Relaxed surfaces of AgIn2AsSe2 (I-4m2)

Miller indices refer to the conventional cell with roughly a = 4.3 Å, c = 18.7 Å. A slab's termination, or an adsorbate's site, needn't be the most stable one. Unless it was free, the lattice is the bulk crystal's, which may come from another functional.

A (001) slab (4 Ag, 4 As, 8 In and 8 Se atoms), relaxed in r2SCAN+rVV10:
24
Lattice="6.0068 0 0 0 6.0068 0 0 0 32.8919" pbc="T T F"
Ag 0 0 8.541
Se 4.28 1.727 8.715
Se 1.727 4.28 8.715
In 3.003 0 10.276
In 0 3.003 10.276
As 1.476 1.476 11.824
As 4.531 4.531 11.824
In 3.003 3.003 13.309
In 0 0 13.395
Se 4.487 1.519 14.89
Se 1.519 4.487 14.89
Ag 3.003 0 16.446
Ag 0 3.003 16.446
Se 1.484 1.484 18.002
Se 4.523 4.523 18.002
In 3.003 3.003 19.497
In 0 0 19.583
As 4.479 1.528 21.068
As 1.528 4.479 21.068
In 3.003 0 22.616
In 0 3.003 22.616
Se 1.276 1.276 24.177
Se 4.731 4.731 24.177
Ag 3.003 3.003 24.351

A (001) slab (2 Ag, 2 As, 4 In and 4 Se atoms), relaxed in r2SCAN+rVV10 with the first 6 atoms held:
12
Lattice="4.2474 0 0 0 4.2474 0 0 0 31.3367" pbc="T T F"
In 2.124 2.124 11.798
Se 0 2.124 13.336
Ag 0 0 14.891
Se 2.124 0 16.446
In 2.124 2.124 17.984
As 0 2.124 19.514
Se 0 2.124 7.223
In 0 0 8.704
As 2.124 0 10.298
In 0 0 21.029
Se 2.124 0 22.661
Ag 2.124 2.124 23.95
